Relaxed structures: amorphous Si65La18Ti11Zr6 oxide

A learned potential made each cell by melting and quenching, and DFT then relaxed it at 0 K.

A cell of the glass, with its volume free (La6O65Si22Ti4Zr2), relaxed in r2SCAN+rVV10:
99
Lattice="11.1073 0 0 0 11.1073 0 0 0 11.1073" pbc="T T T"
La 10.889 3.31 0.167
O 6.173 4.101 0.356
Si 0.115 6.778 0.44
O 8.607 4.916 0.455
Si 9.792 10.751 0.498
O 9.24 1.195 0.805
O 3.629 4.389 1.028
O 0.264 5.298 0.984
O 1.062 1.473 1.325
Si 4.843 1.149 1.385
Si 7.381 4.399 1.445
O 5.59 7.514 1.495
O 3.639 0.027 1.57
O 6.243 0.374 1.61
O 10.911 7.739 1.69
O 1.651 9.577 1.795
O 10.273 10.272 1.982
O 7.868 2.99 2.055
Si 8.903 1.77 2.331
O 4.554 2.36 2.424
Si 0.197 9.11 2.445
Si 3.588 3.677 2.493
O 7.108 5.507 2.553
Si 2.723 10.38 2.712
O 10.279 2.351 2.929
O 2.079 3.304 2.919
Si 6.854 10.925 3.028
Ti 0.999 1.834 3.052
O 6.932 9.345 3.095
O 8.258 0.607 3.232
Zr 6.552 7.359 3.265
O 3.598 9.333 3.538
O 1.971 0.347 3.642
O 4.152 4.601 3.704
O 0.221 8.823 4.005
O 5.837 0.488 4.131
O 5.019 7.395 4.498
O 8.1 7.36 4.749
O 0.258 4.869 4.778
Si 3.991 8.558 4.889
La 10.577 6.999 5.139
Si 5.799 1.672 5.225
O 0.987 2.169 5.194
O 7.044 2.712 5.175
O 4.422 2.488 5.26
Si 4.109 4.111 5.268
Si 1.034 3.784 5.613
O 2.675 8.074 5.748
O 2.605 4.186 5.905
O 4.684 9.655 5.869
O 7.341 9.682 5.914
O 5.106 4.902 6.2
Si 7.86 8.128 6.188
Si 7.912 3.072 6.512
O 8.779 4.45 6.543
O 5.908 0.772 6.625
O 9.013 1.884 6.637
Si 5.995 10.235 6.563
Ti 1.345 1.02 6.72
O 2.051 10.461 6.702
O 9.324 8.31 6.846
O 6.815 7.386 7.147
Si 2.305 8.911 7.116
O 0.513 3.604 7.174
O 10.853 6.162 7.422
O 2.507 1.858 7.717
O 10.961 0.638 7.804
O 6.896 3.106 7.808
O 0.99 8.358 7.875
Ti 10.059 4.639 7.961
Si 9.573 1.494 8.118
La 6.103 5.479 8.051
O 3.552 8.649 8.149
O 5.989 9.913 8.169
O 2.602 5.794 8.302
Zr 2.219 3.751 8.591
O 8.489 0.494 8.785
Ti 1.124 6.581 8.781
La 9.757 9.467 8.883
O 9.819 2.845 8.992
O 8.564 5.379 8.987
Si 4.631 9.478 9.007
La 6.122 1.326 9.168
O 0.438 4.858 9.374
O 4.061 10.906 9.405
O 4.291 3.834 9.451
O 1.729 2.698 10.156
O 5.156 8.624 10.25
O 4.832 6.07 10.446
Si 8.552 6.093 10.425
O 7.205 6.982 10.506
O 9.873 7.016 10.544
O 1.26 7.288 10.509
O 11.031 10.813 10.524
La 2.154 0.488 10.595
Si 4.671 4.486 10.899
O 8.739 9.774 10.907
O 4.75 1.697 11.006
Si 5.687 7.338 11.044

A cell of the glass, with its volume free (La6O65Si22Ti4Zr2), relaxed in r2SCAN+rVV10:
99
Lattice="11.2802 0 0 0 11.2802 0 0 0 11.2802" pbc="T T T"
Zr 1.975 1.905 0.247
Si 10.39 9.723 0.229
Si 3.319 9.945 0.219
O 0.325 8.682 0.333
Si 6.396 9.481 0.486
O 4.909 10.039 0.513
La 8.541 6.108 0.629
Si 0.195 7.106 0.721
O 8.555 1.639 0.941
O 0.308 3.442 0.985
O 1.742 6.675 0.951
O 6.517 7.964 1.193
O 7.41 10.451 1.246
O 3.429 2.579 1.384
O 2.773 9.149 1.547
O 1.102 0.795 1.581
Ti 9.992 2.995 1.562
O 10.273 10.56 1.627
O 4.176 6.861 1.882
O 5.745 1.413 2.007
O 10.434 6.906 1.961
Si 2.681 7.559 1.96
O 8.98 4.351 2.271
Si 5.71 7.084 2.328
Si 11.194 0.333 2.515
O 6.691 5.799 2.511
Zr 7.429 0.627 2.606
Si 4.378 2.066 2.557
O 10.301 1.667 2.844
O 4.914 3.358 3.379
O 2.018 7.473 3.42
O 3.514 1.034 3.544
Ti 7.624 4.397 3.713
O 5.552 7.978 3.706
O 6.165 10.671 3.721
O 0.69 11.078 3.866
O 7.739 2.547 3.963
O 10.315 8.933 4.053
O 8.743 11.245 4.21
La 10.801 6.801 4.275
Si 6.288 9.266 4.431
Ti 2.324 0.153 4.566
O 7.816 8.806 4.689
Si 9.167 9.766 4.739
Si 4.746 4.093 4.8
O 3.624 5.201 4.769
O 8.761 5.224 4.793
O 6.267 4.654 5.114
La 3.342 7.297 5.329
O 3.128 10.014 5.565
O 1.923 1.224 5.947
La 8.716 1.755 5.934
O 4.364 2.913 5.866
O 5.561 9.248 5.892
O 1.079 7.047 5.96
O 10.773 2.403 6.138
O 9.548 10.116 6.317
O 9.436 7.459 6.483
Si 4.408 10.146 6.588
O 4.861 0.396 6.673
La 7.615 6.061 6.746
O 5.189 6.564 6.849
Si 0.767 1.825 6.909
Si 4.838 1.949 7.036
Si 9.793 8.812 7.296
O 6.405 2.313 7.357
Si 0.895 7.268 7.556
O 1.475 3.055 7.743
O 8.296 3.941 7.775
O 0.243 0.63 7.921
O 2.446 7.674 7.947
O 0.021 8.634 7.855
O 4.223 9.484 8.041
O 3.42 4.86 8.05
Si 4.725 5.819 8.189
O 0.385 5.955 8.266
O 3.95 2.253 8.352
Si 6.9 3.477 8.423
O 5.972 4.807 8.524
O 8.74 9.123 8.484
Si 2.847 3.43 8.569
Si 3.573 8.286 8.938
O 9.234 1.308 9.124
O 4.518 6.995 9.301
Si 10.767 0.728 9.363
La 0.038 4.337 9.748
O 7.961 6.865 9.684
Si 8.145 8.452 9.814
O 6.82 2.782 9.883
O 2.369 3.517 10.093
O 0.246 1.837 10.22
O 6.786 9.253 10.202
O 10.639 10.643 10.204
O 3.023 8.895 10.289
Ti 8.4 2.216 10.532
O 9.244 3.753 10.925
O 10.721 6.225 10.886
O 2.807 0.116 11.051
O 9.107 8.74 11.146

A cell of the glass, with its volume free (La6O65Si22Ti4Zr2), relaxed in r2SCAN+rVV10:
99
Lattice="11.1487 0 0 0 11.1487 0 0 0 11.1487" pbc="T T T"
O 9.191 10.006 0.285
O 1.211 0.241 0.441
O 6.406 10.186 0.415
Ti 1.969 9.746 0.468
O 0.172 5.72 0.594
Si 5.394 6.051 0.595
O 5.86 4.535 0.664
O 3.815 6.302 0.924
O 8.671 6.773 0.991
Si 4.922 10.227 1.032
Si 7.878 10.266 1.164
O 8.71 2.974 1.28
Si 10.138 6.23 1.521
O 4.61 0.486 1.807
O 6.179 6.936 1.796
La 4.822 2.917 1.871
O 7.883 0.532 1.985
Si 7.704 7.448 2.141
O 1.882 8.771 2.11
O 10.635 7.634 2.244
O 7.766 9.045 2.246
O 4.709 9.237 2.332
Si 8.31 2.003 2.489
O 9.776 5.125 2.675
O 2.777 3.138 2.826
Si 0.763 8.104 3.067
La 3.989 7.15 3.159
O 7.044 2.677 3.299
O 9.585 1.891 3.465
O 5.335 4.583 3.636
O 8.168 6.941 3.628
O 2.501 0.638 3.836
O 1.437 6.744 3.752
Zr 4.228 10.737 3.773
Si 9.055 5.632 4.043
Si 2.355 2.245 4.07
O 0.321 9.016 4.333
Si 6.568 3.867 4.382
O 5.342 1.012 4.489
O 0.8 2.469 4.635
O 7.965 4.647 4.701
O 3.143 9.115 4.726
Si 10.438 1.948 4.791
O 10.34 5.883 5.015
O 5.64 9.449 4.999
O 8.309 10.288 5.065
Si 0.803 6.063 5.161
O 10.692 0.396 5.334
O 4.713 6.683 5.308
O 3.248 2.539 5.434
O 1.794 4.928 5.607
O 5.976 3.351 5.829
O 9.626 2.744 5.945
Si 0.502 8.767 5.924
Si 6.915 9.941 5.853
Si 9.566 10.587 6.024
O 0.947 7.271 6.275
Si 3.161 9.581 6.276
Zr 5.034 1.573 6.378
La 3.852 4.719 6.46
Ti 5.429 7.785 6.526
O 3.678 11.104 6.461
O 10.229 9.182 6.565
O 6.606 0.139 6.743
O 1.563 9.745 6.691
O 7.083 8.637 6.824
La 1.534 1.213 7.096
O 3.944 8.584 7.266
O 9.221 0.134 7.406
Si 9.919 3.249 7.491
O 9.653 4.851 7.617
O 5.51 6.383 7.723
O 3.519 2.506 7.848
O 0.296 2.892 7.798
Ti 7.71 0.88 8.28
O 6.017 1.924 8.278
O 8.87 2.499 8.527
O 7.943 6.491 8.806
Si 9.4 5.764 8.95
O 6.286 4.384 9.015
Si 6.421 5.995 9.008
O 0.489 0.18 9.062
O 2.875 4.662 9.13
O 10.52 6.9 9.182
Si 3.162 3.086 9.337
La 9.919 9.527 9.403
O 7.808 10.791 9.396
Si 6.011 2.906 9.591
O 1.979 2.183 9.969
O 9.272 4.672 10.178
La 1.578 6.38 10.228
Si 0.728 1.173 10.329
O 4.504 2.791 10.268
O 5.788 6.71 10.306
O 1.154 8.734 10.445
O 7.181 2.278 10.485
Ti 8.987 2.951 10.635
O 10.55 2.006 10.694
O 3.731 9.874 11.122

A cell of the glass, with its volume free (La6O63Si22Ti3Zr2), relaxed in r2SCAN+rVV10:
96
Lattice="11.0205 0 0 0 11.0205 0 0 0 11.0205" pbc="T T T"
O 10.574 6.33 0.074
O 6.215 3.332 0.324
Si 6.29 6.88 0.387
O 9.896 9.726 0.389
O 0.874 4.03 0.465
O 3.719 4.562 0.472
La 0.868 8.866 0.544
O 5.142 10.547 0.545
Ti 3.28 10.952 0.532
O 4.052 1.737 0.627
Ti 2.666 3.08 0.648
O 4.694 7.081 0.634
O 7.532 10.793 0.568
O 2.078 6.535 0.667
O 6.953 8.385 0.666
Si 0.713 5.542 0.907
Zr 6.161 1.447 0.995
O 1.641 1.015 1.051
Si 3.583 6.012 1.144
O 7.051 5.893 1.37
Si 9.263 2.792 1.54
Ti 8.666 9.38 1.547
O 3.072 9.817 1.96
O 7.894 2.066 2.117
O 10.445 1.915 2.229
O 9.071 4.306 2.179
Si 0.657 0.852 2.373
O 2.38 3.372 2.424
O 9.501 7.901 2.411
O 0.59 5.771 2.498
Si 7.698 5.106 2.632
O 0.455 10.303 2.617
O 3.758 5.98 2.746
O 8.476 10.401 3.007
O 5.851 1.468 3.24
O 6.639 4.046 3.239
Si 3.833 9.573 3.381
O 5.419 9.554 3.497
Si 7.081 2.495 3.552
O 1.294 1.462 3.822
O 8.058 6.185 3.779
Si 1.944 2.968 3.891
Si 9.232 7.292 3.911
O 3.048 8.227 3.934
Si 0.692 5.576 4.092
Si 3.488 6.672 4.182
O 0.676 3.947 4.431
O 3.414 10.722 4.459
O 10.498 6.501 4.621
Si 8.701 10.163 4.597
O 8.059 2.416 4.781
O 3.235 3.151 4.784
O 2.098 6.044 4.751
O 8.841 8.545 4.847
O 10.028 10.96 5.041
Zr 5.423 -0.001 5.116
O 4.778 6.573 5.135
La 1.142 9.908 5.152
O 7.471 10.768 5.431
La 10.122 2.129 5.725
O 5.089 1.774 6.071
Si 4.117 3.044 6.131
O 4.988 4.363 6.392
Si 5.106 5.95 6.64
O 0.012 8.867 6.754
O 5.401 10.097 6.831
O 1.02 0.918 6.87
O 6.649 6.173 7.235
O 2.525 9.796 7.157
O 2.955 2.961 7.275
O 9.309 1.917 7.75
O 4.119 6.669 7.658
La 7.534 0.153 7.937
Si 1.792 11.004 7.934
Si 10.595 9.21 8.242
La 4.244 8.821 8.329
O 9.099 9.715 8.429
O 3.052 0.756 8.727
Si 3.297 2.387 8.737
Si 7.245 5.78 8.699
O 10.968 5.055 8.778
O 7.116 4.168 8.935
O 0.634 10.347 8.945
O 8.73 6.343 8.994
O 4.736 3.004 9.086
O 10.914 7.862 9.2
La 10.746 2.837 9.336
Si 10.305 6.346 9.419
O 6.268 9.556 9.396
Si 6.226 3.068 9.743
O 6.676 1.503 9.773
O 2.183 2.828 9.812
O 6.349 6.505 9.855
O 2.794 9.711 10.399
Si 6.439 9.799 10.936
O 9.28 2.756 10.988

A cell of the glass, with its volume free (La6O65Si22Ti4Zr2), relaxed in r2SCAN+rVV10:
99
Lattice="11.1464 0 0 0 11.1464 0 0 0 11.1464" pbc="T T T"
O 10.543 0.099 0.011
O 2.27 4.661 0.11
O 3.2 0.382 0.299
Si 3.224 3.318 0.283
O 8.378 3.944 0.508
O 4.745 3.559 0.665
Si 2.517 6.133 0.735
O 7.971 10.263 0.791
Si 6.76 0.234 0.876
O 0.235 9.129 1.1
Si 9.732 3.229 1.159
O 5.577 10.322 1.173
O 1.173 6.718 1.398
Si 10.989 10.654 1.438
O 2.482 2.526 1.502
Si 2.585 0.926 1.726
O 9.334 1.85 1.812
O 3.731 6.155 1.795
O 2.768 8.715 1.875
O 1.114 0.35 1.95
Si 1.161 8.222 2.06
O 7.078 1.17 2.195
La 6.362 3.613 2.194
O 10.342 4.278 2.207
Ti 7.306 9.192 2.187
O 9.877 10.728 2.594
Si 8.627 0.653 2.828
Ti 3.932 7.643 2.891
O 5.752 8.129 2.884
O 3.459 0.595 3.044
O 8.126 7.646 3.109
O 6.348 5.569 3.289
O 7.655 10.34 3.405
O 0.686 8.291 3.553
Si 6.727 7.035 3.738
Si 10.53 4.404 3.836
O 8.809 1.452 4.213
O 0.101 3.04 4.315
O 0.281 5.653 4.26
O 9.019 4.631 4.493
O 3.398 7.341 4.454
Si 2.958 0.523 4.606
O 6.459 2.703 4.569
O 1.644 10.703 4.71
La 10.124 7.677 4.849
O 2.407 1.995 5.068
Si 7.704 1.862 5.295
O 6.5 7.423 5.287
O 4.02 4.507 5.41
O 4.155 0.012 5.535
Si 0.941 2.504 5.591
La 2.119 5.866 5.817
O 10.354 9.953 5.794
Ti 5.45 3.697 5.923
Si 0.562 10.799 5.914
O 7.207 0.524 6.015
Si 8.438 4.478 6.067
O 0.142 1.213 6.173
O 6.871 4.857 6.198
O 8.484 2.854 6.349
O 1.096 3.667 6.702
O 0.205 7.095 6.752
Si 6.867 7.952 6.776
O 8.523 8.07 6.77
O 5.189 2.29 7.048
O 9.331 5.419 6.984
Zr 5.391 0.295 7.079
O 6.364 9.462 7.122
O 1.4 10.41 7.264
La 8.748 10.293 7.574
O 6.345 7.002 7.988
O 2.607 5.552 8.244
Zr 9.995 6.901 8.298
O 2.279 8.234 8.376
O 6.942 0.564 8.531
Si 1.139 9.436 8.523
O 10.733 9.018 8.622
O 4.004 0.084 8.789
La 0.851 3.996 8.997
Si 2.101 6.8 9.104
O 0.705 1.445 9.214
O 7.517 3.268 9.266
O 9.172 1.276 9.392
O 8.428 7.78 9.375
Si 7.553 1.673 9.483
O 9.601 5.013 9.515
O 0.563 6.439 9.469
Si 6.928 7.18 9.531
Ti 2.592 0.751 9.657
O 1.748 10.194 9.846
O 2.891 2.615 9.987
Si 8.18 4.529 10.079
Si 10.584 1.354 10.206
O 7.056 5.678 10.195
O 5.932 8.072 10.419
O 2.911 7.04 10.547
La 4.103 9.289 10.709
O 6.789 1.377 10.891
O 10.681 2.813 11.012

A cell of the glass, with its volume free (La6O65Si22Ti4Zr2), relaxed in r2SCAN+rVV10:
99
Lattice="11.3883 0 0 0 11.3883 0 0 0 11.3883" pbc="T T T"
Si 10.677 9.216 0.017
Si 5.227 10.224 0.011
La 0.379 3.983 0.051
O 3.367 4.472 0.264
O 4.114 9.196 0.628
O 9.523 8.406 0.886
La 8.065 3.79 1.014
O 0.33 9.781 1.127
O 5.979 11.05 1.149
Si 9.425 6.834 1.273
Si 3.002 5.132 1.722
O 7.929 6.314 1.781
O 3.663 6.613 1.77
O 10.743 2.963 1.94
O 1.42 5.002 1.903
O 6.083 3.197 2.014
Ti 3.781 8.358 2.15
O 8.505 1.69 2.212
O 10.414 6.394 2.423
Si 10.025 1.774 2.797
O 10.605 0.265 2.903
O 3.736 4.289 2.873
Ti 0.487 10.331 2.918
La 6.449 0.864 2.958
O 2.225 8.688 3.05
Si 5.277 3.946 3.192
O 5.021 8.981 3.294
O 1.795 0.075 3.5
O 8.374 4.202 3.529
Ti 7.674 6.157 3.637
O 6.028 5.312 3.699
La 11.199 4.881 3.839
O 7.278 7.922 4.006
O 5.112 2.669 4.206
O 10.038 2.468 4.34
O 0.251 9.131 4.338
Si 1.538 8.098 4.446
Si 6.16 9.001 4.437
O 1.316 6.502 4.457
Si 8.573 3.129 4.775
O 6.64 10.511 4.76
O 9.164 6.245 4.906
Si 2.173 0.454 5.046
O 7.61 1.871 5.009
O 2.743 1.967 5.162
Si 4.177 2.657 5.58
O 3.327 10.842 5.55
O 2.501 8.173 5.782
O 5.46 8.391 5.823
O 3.858 4.193 5.878
O 0.811 0.336 5.976
O 8.634 4.063 6.11
Si 8.639 5.687 6.339
O 7.059 6.194 6.332
O 0.243 4.792 6.418
O 5.098 1.814 6.577
La 2.482 5.663 6.586
La 6.855 0.525 6.798
Si 6.037 7.288 6.893
Zr 3.432 9.521 7.053
O 4.694 6.587 7.459
Si 0.571 11.149 7.483
O 9.346 6.2 7.668
O 1.719 10.073 7.781
O 10.471 10.526 7.786
Si 0.087 4.097 7.858
O 4.919 10.807 7.901
O 10.243 3.068 8.005
O 1.533 3.316 8.045
O 6.563 8.186 8.095
O 0.659 0.932 8.592
O 7.648 3.147 8.557
O 3.244 1.384 8.669
O 4.884 3.835 8.698
O 8.066 10.117 8.689
O 3.609 8.459 8.84
O 8.986 1.002 8.906
Si 4.532 0.507 9.047
Si 1.797 2.005 9.019
Si 4.121 6.986 9.003
Si 9.485 10.854 9.044
Si 9.127 2.615 9.072
O 0 5.134 9.141
O 5.901 1.428 9.197
O 3.061 5.758 9.171
Si 6.179 3.041 9.256
Si 7.295 8.828 9.375
Zr 10.037 6.71 9.521
O 8.381 7.771 9.866
O 5.209 6.497 10.129
Ti 4.491 4.809 10.253
O 11.212 8.139 10.287
O 1.591 2.407 10.536
O 6.275 9.366 10.482
O 10.014 10.443 10.515
O 4.32 11.198 10.468
O 9.452 3.086 10.564
O 6.211 3.77 10.723
O 9.711 5.828 11.356
